Relaxed structures from a DFT study of interstitial Co at the Lomer edge dislocation in Ge (Fd-3m)

They can include metastable forms and reference structures, such as a clean host or a free molecule. Learned potentials proposed many of the starting structures, and made any amorphous part.

The defect in the dipole's cell (CoGe560, charge +1, net moment 1.2 μB), relaxed in r2SCAN:
561
Lattice="19.962 -20.1924 -2.0262 19.9653 20.1924 1.9898 0 0 16.0607" pbc="T T T"
Ge 20.055 -18.032 -0.018
Ge 22.157 -16.589 -0.022
Ge 18.175 -16.548 -0.019
Ge 20.492 -12.272 -0.02
Ge 24.5 -12.27 -0.025
Ge 16.589 -12.215 -0.016
Ge 12.659 -12.09 -0.012
Ge 10.645 -10.768 -0.009
Ge 14.664 -10.768 -0.014
Ge 18.561 -10.795 -0.018
Ge 22.499 -10.819 -0.024
Ge 26.567 -10.847 -0.026
Ge 8.647 -6.779 -0.007
Ge 12.639 -6.778 -0.012
Ge 16.514 -6.613 -0.015
Ge 20.386 -6.492 -0.022
Ge 24.414 -6.464 -0.025
Ge 32.797 -6.387 -0.029
Ge 28.551 -6.329 -0.028
Ge 10.643 -5.48 -0.009
Ge 6.784 -5.271 -0.007
Ge 14.504 -5.269 -0.011
Ge 18.348 -5.055 -0.018
Ge 22.323 -5.03 -0.022
Ge 26.368 -4.955 -0.026
Ge 30.735 -4.976 -0.033
Ge 34.89 -4.948 -0.032
Co 29.662 -2.77 -0.033
Ge 9.392 -1.317 -0.01
Ge 11.882 -1.316 -0.008
Ge 5.643 -0.823 -0.004
Ge 15.627 -0.821 -0.016
Ge 1.62 -0.745 -0.002
Ge 19.642 -0.736 -0.019
Ge 23.659 -0.661 -0.022
Ge 37.517 -0.687 -0.036
Ge 33.424 -0.552 -0.034
Ge 27.54 -0.353 -0.025
Ge 28.096 -1.9 1.788
Ge 30.859 -3.331 1.938
Ge 19.697 -19.44 1.99
Ge 22.338 -15.156 1.987
Ge 18.36 -15.132 1.989
Ge 20.396 -13.698 1.987
Ge 24.426 -13.736 1.984
Ge 16.516 -13.589 1.99
Ge 10.643 -9.433 1.999
Ge 14.662 -9.43 1.994
Ge 18.56 -9.401 1.991
Ge 22.496 -9.37 1.986
Ge 26.565 -9.346 1.983
Ge 30.615 -9.335 1.978
Ge 8.631 -8.109 2.002
Ge 12.658 -8.108 1.997
Ge 16.588 -7.983 1.993
Ge 20.486 -7.919 1.988
Ge 24.494 -7.92 1.986
Ge 28.579 -7.834 1.982
Ge 10.64 -4.179 1.998
Ge 6.872 -3.91 2.001
Ge 14.409 -3.909 1.996
Ge 18.149 -3.638 1.988
Ge 22.115 -3.591 1.98
Ge 26.191 -3.464 1.954
Ge 35.04 -3.499 1.983
Ge 8.869 -2.603 1.999
Ge 12.41 -2.604 2
Ge 5.201 -2.22 2.004
Ge 16.08 -2.217 1.992
Ge 20.019 -2.146 1.986
Ge 24.013 -2.092 1.978
Ge 37.201 -2.105 1.973
Ge 33.095 -1.978 1.977
Ge 8.275 1.971 2.002
Ge 13.002 1.971 1.996
Ge 4.111 2.114 2.006
Ge 17.163 2.116 1.993
Ge 21.18 2.168 1.991
Ge 36.069 2.224 1.974
Ge 25.083 2.286 2.022
Ge 28.827 2.617 1.976
Ge 32.368 2.585 1.965
Ge 10.637 3.243 1.999
Ge 6.305 3.498 2.001
Ge 14.97 3.497 1.997
Ge 19.08 3.605 1.995
Ge 23.034 3.688 2.01
Ge 26.819 3.915 1.985
Ge 34.374 3.894 1.969
Ge 30.608 4.178 1.977
Ge 8.62 7.831 1.999
Ge 12.672 7.827 1.997
Ge 16.754 7.916 1.995
Ge 20.757 7.924 1.993
Ge 24.661 7.981 1.987
Ge 28.594 8.102 1.982
Ge 10.648 9.335 1.998
Ge 14.689 9.337 1.996
Ge 18.751 9.371 1.994
Ge 22.69 9.399 1.989
Ge 26.59 9.423 1.986
Ge 24.742 13.576 1.986
Ge 16.871 13.725 1.994
Ge 20.879 13.694 1.991
Ge 22.912 15.133 1.988
Ge 18.949 15.159 1.991
Ge 27.842 -0.581 3.915
Ge 20.056 -18.033 3.998
Ge 22.158 -16.588 3.994
Ge 18.177 -16.548 3.997
Ge 20.491 -12.272 3.996
Ge 24.501 -12.269 3.992
Ge 16.587 -12.217 3.998
Ge 12.658 -12.093 4.005
Ge 10.646 -10.769 4.007
Ge 14.664 -10.77 4.002
Ge 18.56 -10.797 3.998
Ge 22.498 -10.82 3.994
Ge 26.568 -10.844 3.992
Ge 8.646 -6.778 4.008
Ge 12.639 -6.777 4.003
Ge 16.516 -6.612 4
Ge 20.39 -6.489 3.993
Ge 24.426 -6.437 3.983
Ge 28.549 -6.289 3.967
Ge 32.682 -6.307 3.984
Ge 10.643 -5.479 4.006
Ge 6.782 -5.27 4.009
Ge 14.505 -5.269 4.004
Ge 18.351 -5.055 3.996
Ge 22.327 -5.024 3.989
Ge 34.843 -4.957 3.986
Ge 26.39 -4.925 3.968
Ge 30.623 -4.776 3.982
Ge 9.395 -1.315 4.006
Ge 11.886 -1.316 4.008
Ge 5.642 -0.823 4.012
Ge 15.639 -0.821 4
Ge 1.617 -0.744 4.015
Ge 19.67 -0.741 3.996
Ge 23.71 -0.681 3.991
Ge 37.512 -0.686 3.983
Ge 33.414 -0.55 3.988
Ge 7.867 0.555 4.01
Ge 13.413 0.556 4.003
Ge 3.768 0.696 4.013
Ge 17.515 0.697 4
Ge 21.555 0.757 3.996
Ge 25.6 0.822 3.973
Ge 35.633 0.828 3.983
Ge 29.359 1.302 3.968
Ge 31.855 1.301 3.976
Ge 10.641 4.779 4.007
Ge 6.437 4.961 4.009
Ge 14.846 4.959 4.005
Ge 18.908 5.036 4.003
Ge 22.87 5.084 4.015
Ge 26.742 5.271 3.993
Ge 34.47 5.258 3.979
Ge 30.612 5.475 3.987
Ge 8.592 6.313 4.008
Ge 12.691 6.31 4.006
Ge 16.821 6.452 4.005
Ge 20.84 6.508 4.009
Ge 24.73 6.612 3.997
Ge 28.614 6.772 3.991
Ge 32.61 6.771 3.986
Ge 14.708 10.827 4.014
Ge 18.763 10.818 4.004
Ge 22.696 10.79 3.997
Ge 26.591 10.761 3.994
Ge 24.667 12.208 3.994
Ge 12.703 12.337 4.024
Ge 16.767 12.267 4.007
Ge 20.771 12.271 3.999
Ge 23.099 16.55 3.997
Ge 19.139 16.59 4
Ge 21.229 18.04 3.996
Ge 19.692 -19.442 6.004
Ge 22.339 -15.154 6.002
Ge 18.361 -15.131 6.005
Ge 20.397 -13.697 6.003
Ge 24.427 -13.734 6
Ge 16.518 -13.587 6.007
Ge 10.644 -9.431 6.013
Ge 14.663 -9.428 6.008
Ge 18.561 -9.401 6.005
Ge 22.502 -9.361 5.998
Ge 26.571 -9.329 5.993
Ge 30.607 -9.322 5.991
Ge 8.631 -8.108 6.016
Ge 12.659 -8.107 6.011
Ge 16.59 -7.982 6.008
Ge 20.488 -7.916 6.002
Ge 24.5 -7.905 5.994
Ge 28.583 -7.804 5.989
Ge 10.642 -4.178 6.014
Ge 6.869 -3.908 6.016
Ge 14.415 -3.908 6.011
Ge 18.164 -3.638 6.003
Ge 22.149 -3.592 5.998
Ge 26.267 -3.483 5.99
Ge 34.964 -3.491 5.992
Ge 30.617 -3.227 5.987
Ge 8.87 -2.603 6.014
Ge 12.414 -2.604 6.015
Ge 5.195 -2.22 6.019
Ge 16.091 -2.218 6.008
Ge 20.043 -2.149 6.004
Ge 24.066 -2.101 5.997
Ge 37.16 -2.107 5.987
Ge 28.239 -1.96 5.97
Ge 32.991 -1.969 5.99
Ge 8.276 1.972 6.018
Ge 13.007 1.971 6.011
Ge 4.111 2.114 6.021
Ge 17.175 2.113 6.008
Ge 21.197 2.159 6.005
Ge 25.156 2.212 5.991
Ge 36.071 2.224 5.99
Ge 28.835 2.585 5.985
Ge 32.384 2.589 5.987
Ge 10.64 3.243 6.015
Ge 6.306 3.499 6.017
Ge 14.977 3.496 6.012
Ge 19.093 3.601 6.01
Ge 23.082 3.64 6.003
Ge 26.836 3.899 5.994
Ge 34.384 3.9 5.989
Ge 30.609 4.162 5.988
Ge 8.62 7.832 6.015
Ge 12.67 7.829 6.014
Ge 16.756 7.914 6.016
Ge 20.756 7.926 6.015
Ge 24.664 7.979 6.004
Ge 28.597 8.1 5.999
Ge 10.646 9.34 6.015
Ge 14.691 9.333 6.021
Ge 18.751 9.373 6.015
Ge 22.692 9.397 6.006
Ge 26.593 9.422 6.003
Ge 24.738 13.579 6.001
Ge 16.845 13.736 6.012
Ge 20.869 13.698 6.007
Ge 22.905 15.134 6.004
Ge 18.933 15.16 6.007
Ge 20.055 -18.033 8.011
Ge 22.158 -16.589 8.008
Ge 18.176 -16.549 8.01
Ge 20.494 -12.268 8.01
Ge 24.504 -12.262 8.006
Ge 16.588 -12.217 8.016
Ge 12.659 -12.093 8.014
Ge 10.646 -10.769 8.019
Ge 14.664 -10.77 8.014
Ge 18.561 -10.796 8.014
Ge 22.502 -10.813 8.007
Ge 26.571 -10.832 8.004
Ge 8.645 -6.777 8.023
Ge 12.64 -6.776 8.018
Ge 16.518 -6.611 8.015
Ge 20.394 -6.488 8.008
Ge 24.427 -6.441 8.005
Ge 28.559 -6.291 8.003
Ge 32.665 -6.302 8
Ge 10.643 -5.479 8.022
Ge 6.78 -5.27 8.023
Ge 14.507 -5.269 8.019
Ge 18.354 -5.055 8.012
Ge 22.333 -5.025 8.008
Ge 34.825 -4.954 7.999
Ge 26.398 -4.942 8.004
Ge 30.614 -4.765 8
Ge 9.396 -1.315 8.021
Ge 11.887 -1.316 8.022
Ge 5.64 -0.823 8.027
Ge 15.643 -0.823 8.015
Ge 1.612 -0.745 8.029
Ge 19.677 -0.744 8.012
Ge 23.723 -0.688 8.008
Ge 37.503 -0.689 7.994
Ge 27.829 -0.556 8.005
Ge 33.398 -0.553 7.998
Ge 7.866 0.554 8.025
Ge 13.417 0.554 8.018
Ge 3.766 0.695 8.028
Ge 17.521 0.694 8.015
Ge 21.566 0.75 8.011
Ge 25.603 0.827 8.008
Ge 35.625 0.825 7.995
Ge 29.364 1.308 8.001
Ge 31.858 1.309 8.001
Ge 10.642 4.779 8.022
Ge 6.438 4.962 8.025
Ge 14.849 4.958 8.02
Ge 18.915 5.032 8.017
Ge 22.897 5.052 8.011
Ge 26.746 5.257 8.004
Ge 34.473 5.26 7.999
Ge 30.609 5.46 8.001
Ge 8.593 6.315 8.023
Ge 12.692 6.311 8.021
Ge 16.825 6.449 8.021
Ge 20.858 6.489 8.014
Ge 24.737 6.603 8.009
Ge 28.615 6.763 8.005
Ge 32.605 6.764 8
Ge 14.689 10.849 8.019
Ge 18.753 10.827 8.017
Ge 22.693 10.793 8.011
Ge 26.591 10.764 8.008
Ge 24.666 12.209 8.009
Ge 16.756 12.275 8.019
Ge 20.766 12.273 8.013
Ge 12.678 12.369 8.02
Ge 19.111 16.594 8.015
Ge 23.088 16.551 8.012
Ge 21.214 18.039 8.011
Ge 19.697 -19.44 10.018
Ge 22.338 -15.155 10.015
Ge 18.36 -15.132 10.018
Ge 20.396 -13.698 10.015
Ge 24.426 -13.734 10.011
Ge 16.516 -13.589 10.024
Ge 10.643 -9.432 10.026
Ge 14.662 -9.429 10.021
Ge 18.562 -9.4 10.02
Ge 22.502 -9.361 10.016
Ge 26.571 -9.329 10.015
Ge 30.608 -9.322 10.013
Ge 8.63 -8.109 10.03
Ge 12.658 -8.108 10.026
Ge 16.589 -7.982 10.022
Ge 20.488 -7.916 10.017
Ge 24.501 -7.905 10.017
Ge 28.584 -7.805 10.016
Ge 10.642 -4.178 10.029
Ge 6.869 -3.909 10.031
Ge 14.415 -3.909 10.026
Ge 18.164 -3.638 10.018
Ge 22.149 -3.592 10.017
Ge 26.267 -3.483 10.017
Ge 34.964 -3.491 10.005
Ge 30.617 -3.228 10.015
Ge 8.87 -2.603 10.028
Ge 12.414 -2.604 10.03
Ge 5.195 -2.22 10.034
Ge 16.091 -2.219 10.023
Ge 20.043 -2.149 10.021
Ge 24.066 -2.101 10.02
Ge 37.16 -2.107 10.001
Ge 28.239 -1.96 10.039
Ge 32.991 -1.968 10.006
Ge 8.276 1.971 10.031
Ge 13.007 1.97 10.025
Ge 4.111 2.114 10.035
Ge 17.175 2.112 10.021
Ge 21.198 2.157 10.017
Ge 25.156 2.212 10.025
Ge 36.071 2.223 10.002
Ge 28.835 2.584 10.016
Ge 32.384 2.589 10.016
Ge 10.64 3.242 10.028
Ge 6.306 3.498 10.031
Ge 14.977 3.494 10.026
Ge 19.095 3.598 10.023
Ge 23.082 3.639 10.022
Ge 26.837 3.899 10.016
Ge 34.383 3.899 10.009
Ge 30.608 4.162 10.015
Ge 8.619 7.838 10.029
Ge 12.667 7.834 10.027
Ge 16.75 7.92 10.024
Ge 20.755 7.925 10.013
Ge 24.663 7.979 10.012
Ge 28.597 8.1 10.009
Ge 10.643 9.349 10.028
Ge 14.683 9.345 10.025
Ge 18.749 9.373 10.019
Ge 22.691 9.397 10.015
Ge 26.592 9.422 10.013
Ge 24.736 13.58 10.015
Ge 16.834 13.742 10.025
Ge 20.863 13.7 10.021
Ge 22.901 15.133 10.018
Ge 18.925 15.16 10.021
Ge 20.055 -18.032 12.026
Ge 22.158 -16.588 12.022
Ge 18.175 -16.548 12.025
Ge 20.491 -12.272 12.024
Ge 24.5 -12.269 12.019
Ge 16.589 -12.214 12.029
Ge 12.659 -12.09 12.031
Ge 10.645 -10.768 12.035
Ge 14.664 -10.768 12.03
Ge 18.561 -10.795 12.027
Ge 22.498 -10.82 12.019
Ge 26.567 -10.845 12.016
Ge 8.646 -6.779 12.038
Ge 12.639 -6.778 12.033
Ge 16.515 -6.612 12.029
Ge 20.39 -6.489 12.024
Ge 24.426 -6.437 12.027
Ge 28.55 -6.289 12.038
Ge 32.683 -6.308 12.017
Ge 10.642 -5.48 12.036
Ge 6.782 -5.271 12.038
Ge 14.505 -5.27 12.034
Ge 18.35 -5.055 12.028
Ge 22.327 -5.024 12.028
Ge 34.844 -4.959 12.01
Ge 26.39 -4.925 12.041
Ge 30.625 -4.778 12.018
Ge 9.395 -1.315 12.036
Ge 11.886 -1.316 12.037
Ge 5.642 -0.823 12.041
Ge 15.639 -0.822 12.029
Ge 1.617 -0.745 12.042
Ge 19.67 -0.741 12.027
Ge 23.71 -0.682 12.026
Ge 37.512 -0.687 12.006
Ge 33.414 -0.551 12.008
Ge 7.867 0.555 12.039
Ge 13.414 0.555 12.033
Ge 3.768 0.696 12.042
Ge 17.515 0.696 12.03
Ge 21.556 0.756 12.028
Ge 25.601 0.822 12.043
Ge 35.633 0.827 12.008
Ge 29.359 1.302 12.034
Ge 31.855 1.3 12.027
Ge 10.641 4.779 12.034
Ge 6.437 4.962 12.038
Ge 14.845 4.959 12.031
Ge 18.909 5.035 12.026
Ge 22.871 5.083 12.008
Ge 26.742 5.271 12.016
Ge 34.47 5.258 12.019
Ge 30.612 5.474 12.015
Ge 8.592 6.315 12.035
Ge 12.69 6.312 12.032
Ge 16.822 6.449 12.028
Ge 20.84 6.507 12.019
Ge 24.73 6.611 12.02
Ge 28.614 6.772 12.018
Ge 32.609 6.771 12.013
Ge 14.69 10.848 12.033
Ge 18.757 10.821 12.028
Ge 22.693 10.791 12.023
Ge 26.59 10.762 12.02
Ge 24.665 12.208 12.022
Ge 16.759 12.271 12.028
Ge 20.767 12.271 12.026
Ge 12.679 12.368 12.033
Ge 19.111 16.594 12.029
Ge 23.088 16.55 12.026
Ge 21.214 18.039 12.026
Ge 27.841 -0.581 12.095
Ge 19.7 -19.439 14.034
Ge 22.338 -15.156 14.031
Ge 18.359 -15.132 14.034
Ge 20.396 -13.698 14.032
Ge 24.426 -13.736 14.027
Ge 16.519 -13.585 14.037
Ge 10.643 -9.432 14.043
Ge 14.662 -9.429 14.037
Ge 18.56 -9.401 14.035
Ge 22.496 -9.37 14.027
Ge 26.565 -9.346 14.024
Ge 30.615 -9.335 14.025
Ge 8.631 -8.109 14.046
Ge 12.658 -8.108 14.041
Ge 16.588 -7.982 14.038
Ge 20.486 -7.918 14.032
Ge 24.494 -7.92 14.024
Ge 28.579 -7.835 14.023
Ge 10.64 -4.179 14.044
Ge 6.872 -3.911 14.046
Ge 14.409 -3.91 14.041
Ge 18.148 -3.639 14.033
Ge 22.114 -3.591 14.035
Ge 35.042 -3.501 14.013
Ge 8.87 -2.604 14.043
Ge 12.41 -2.604 14.045
Ge 5.201 -2.22 14.049
Ge 16.08 -2.217 14.039
Ge 20.019 -2.147 14.039
Ge 24.013 -2.093 14.04
Ge 37.202 -2.106 14.015
Ge 33.097 -1.981 14.018
Ge 8.275 1.972 14.046
Ge 13.001 1.971 14.04
Ge 4.111 2.114 14.05
Ge 17.163 2.116 14.035
Ge 21.18 2.168 14.03
Ge 36.069 2.224 14.017
Ge 25.084 2.285 13.994
Ge 28.827 2.617 14.025
Ge 32.368 2.585 14.038
Ge 10.637 3.243 14.042
Ge 6.305 3.499 14.046
Ge 14.97 3.497 14.04
Ge 19.08 3.604 14.037
Ge 23.035 3.687 14.015
Ge 26.819 3.915 14.025
Ge 34.374 3.894 14.029
Ge 30.608 4.178 14.026
Ge 8.62 7.832 14.044
Ge 12.669 7.828 14.04
Ge 16.755 7.913 14.035
Ge 20.757 7.924 14.032
Ge 24.661 7.98 14.028
Ge 28.594 8.102 14.026
Ge 10.646 9.34 14.041
Ge 14.691 9.333 14.031
Ge 18.751 9.371 14.035
Ge 22.69 9.398 14.031
Ge 26.59 9.423 14.029
Ge 24.738 13.577 14.03
Ge 16.847 13.734 14.036
Ge 20.869 13.697 14.034
Ge 22.905 15.132 14.033
Ge 18.933 15.159 14.035
Ge 26.19 -3.464 14.055
Ge 30.863 -3.334 14.06
Ge 28.092 -1.898 14.222
Ge 13.406 0.556 16.048
Ge 17.498 0.7 16.045
Ge 21.521 0.762 16.042
Ge 35.637 0.829 16.026
Ge 25.42 0.983 16.04
Ge 29.304 1.313 16.031
Ge 31.822 1.271 16.031
Ge 14.846 4.958 16.048
Ge 18.907 5.037 16.045
Ge 22.876 5.077 16.041
Ge 26.737 5.272 16.035
Ge 34.472 5.264 16.029
Ge 30.61 5.48 16.031
Ge 12.691 6.31 16.049
Ge 16.82 6.452 16.047
Ge 20.843 6.503 16.044
Ge 24.727 6.615 16.039
Ge 28.61 6.773 16.035
Ge 32.609 6.774 16.03
Ge 14.707 10.827 16.039
Ge 18.762 10.818 16.044
Ge 22.695 10.789 16.039
Ge 26.591 10.761 16.037
Ge 24.667 12.208 16.038
Ge 12.703 12.337 16.03
Ge 16.766 12.267 16.042
Ge 20.771 12.271 16.042
Ge 23.1 16.549 16.041
Ge 19.14 16.59 16.043
Ge 21.23 18.039 16.04
Ge 7.866 0.555 16.055
Ge 3.77 0.696 16.058
Ge 10.641 4.778 16.051
Ge 6.437 4.961 16.054
Ge 8.592 6.313 16.051
